Relaxed structures from a DFT study of the aqueous equilibrium [TeOF3(OH)2]⁻ ⇌ [TeO2F3(OH)]²⁻ + H⁺

They can include metastable forms and fragments. Learned potentials proposed many of the starting structures.

A dissolved species (3 F, 2 H, 3 O and 1 Te atoms, charge -1, singlet), relaxed in B3LYP-D4 in a continuum of water:
9
pbc="F F F"
Te 0.306 -0.27 0.094
F 0.77 -2.046 -0.612
F -0.894 -1.199 1.349
F 1.366 0.482 -1.386
O 1.715 -0.249 1.27
O -1.137 -0.465 -1.218
O -0.491 1.479 0.514
H 0.047 1.923 1.197
H -1.681 0.345 -1.209

A dissolved species (3 F, 2 H, 3 O and 1 Te atoms, charge -1, singlet), relaxed in B3LYP-D4 in a continuum of water:
9
pbc="F F F"
Te 0.006 0 -0.004
F -1.66 -0.548 0.861
F -0.647 -1.128 -1.473
F 0.278 1.009 1.659
O 1.571 0.511 -0.819
O -1.167 1.444 -0.643
O 0.649 -1.617 0.911
H -0.628 2.044 -1.192
H 1.597 -1.717 0.698

A dissolved species (3 F, 2 H, 3 O and 1 Te atoms, charge -1, singlet), relaxed in B3LYP-D4 in a continuum of water:
9
pbc="F F F"
Te 0.402 0.285 0.055
F 0.34 1.21 1.803
F -0.998 1.542 -0.538
F 1.499 -1.083 0.93
O 0.317 -0.742 -1.615
O -1.07 -0.796 0.788
O 1.81 1.314 -0.505
H -0.39 -1.412 -1.566
H -1.91 -0.318 0.648

A dissolved species (3 F, 2 H, 3 O and 1 Te atoms, charge -1, singlet), relaxed in B3LYP-D4 in a continuum of water:
9
pbc="F F F"
Te -0.015 0.071 -0.17
F 0.641 -1.699 -0.715
F 0.316 -0.623 1.643
F -0.595 1.68 0.796
O -0.315 0.715 -1.859
O -1.774 -0.732 0.185
O 1.838 0.705 -0.068
H -2.332 -0.583 -0.603
H 2.236 0.466 0.79

A dissolved species with 12 outer waters (3 F, 26 H, 15 O and 1 Te atoms, charge -1, singlet), relaxed in B3LYP-D4 in a continuum of water:
45
pbc="F F F"
Te 0.614 0.953 1.611
F 0.781 2.078 3.228
F -0.945 2.037 1.125
F 2.028 -0.161 2.369
O 0.429 -0.272 0.1
O -0.572 -0.112 2.716
O 1.798 2.069 0.731
H -0.521 -0.575 -0.122
H -1.553 -0.015 2.432
O 1.475 -2.856 0.382
H 1.155 -3.339 -0.395
H 1.193 -1.927 0.232
O -0.317 -2.922 2.556
H -0.331 -1.951 2.693
H 0.32 -3.035 1.815
O 3.906 0.786 -0.394
H 3.122 1.259 -0.012
H 4.328 1.431 -0.98
O -3.423 1.051 -0.462
H -2.912 1.8 -0.87
H -4.301 1.074 -0.871
O -1.996 3.065 -1.611
H -1.007 2.974 -1.635
H -2.256 3.222 -2.531
O -2.79 -2.746 1.25
H -2.482 -2.335 0.412
H -1.951 -2.92 1.739
O -1.842 -1.14 -0.792
H -1.585 -1.286 -1.736
H -2.469 -0.375 -0.782
O -0.829 -1.477 -3.314
H -1.329 -1.054 -4.028
H -0.056 -0.884 -3.153
O 1.208 0.183 -2.491
H 2.139 -0.038 -2.645
H 1.059 0.026 -1.528
O 0.739 2.859 -1.707
H 1.091 2.675 -0.803
H 0.918 2.019 -2.178
O 5.39 0.081 1.832
H 6.325 0.21 1.616
H 4.904 0.347 1.014
O -3.087 -0.099 2.092
H -3.238 0.378 1.245
H -3.128 -1.056 1.849

A dissolved species (3 F, 1 H, 3 O and 1 Te atoms, charge -2, singlet), relaxed in B3LYP-D4 in a continuum of water:
8
pbc="F F F"
Te 0.056 0.256 -0.083
F -0.11 -0.262 -2.023
F -0.288 2.178 -0.641
F 0.194 0.91 1.817
O 1.864 0.57 -0.322
O 0.451 -1.63 0.462
O -1.776 0.05 0.124
H -0.39 -2.074 0.667

A dissolved species with 12 outer waters (3 F, 25 H, 15 O and 1 Te atoms, charge -2, singlet), relaxed in B3LYP-D4 in a continuum of water:
44
pbc="F F F"
Te -0.982 -0.641 1.056
F -0.915 -2.227 -0.131
F -1.91 0.323 -0.423
F -1.109 1.028 2.119
O 0.628 -0.039 0.33
O -0.006 -1.588 2.489
O -2.67 -1.168 1.666
H -0.653 -2.066 3.069
O 0.399 1.356 -3.735
H 0.526 1.707 -2.815
H 1.105 1.763 -4.26
O 2.376 -2.266 -5.595
H 3.246 -1.859 -5.478
H 1.836 -1.925 -4.837
O -2.176 -2.758 3.793
H -2.4 -2.296 4.615
H -2.554 -2.196 3.069
O 2.768 0.95 1.596
H 1.957 0.548 1.18
H 3.472 0.3 1.446
O 3.056 3.089 -0.124
H 3.057 2.337 0.518
H 3.811 2.92 -0.708
O 2.182 -1.678 -1.126
H 3.033 -1.217 -1.154
H 1.602 -1.11 -0.552
O -4.485 -2.16 -0.101
H -4.75 -3.009 0.281
H -3.794 -1.814 0.518
O -4.536 0.684 2.367
H -5.328 0.377 1.903
H -3.829 0.048 2.094
O 0.636 2.198 -1.163
H 1.502 2.586 -0.893
H 0.565 1.367 -0.622
O 0.822 -1.383 -3.526
H 0.672 -0.411 -3.605
H 1.322 -1.493 -2.683
O 1.677 0.042 4.072
H 1.045 -0.54 3.6
H 2.158 0.469 3.334
O -1.452 3.799 -0.342
H -0.687 3.249 -0.641
H -1.219 4.703 -0.601
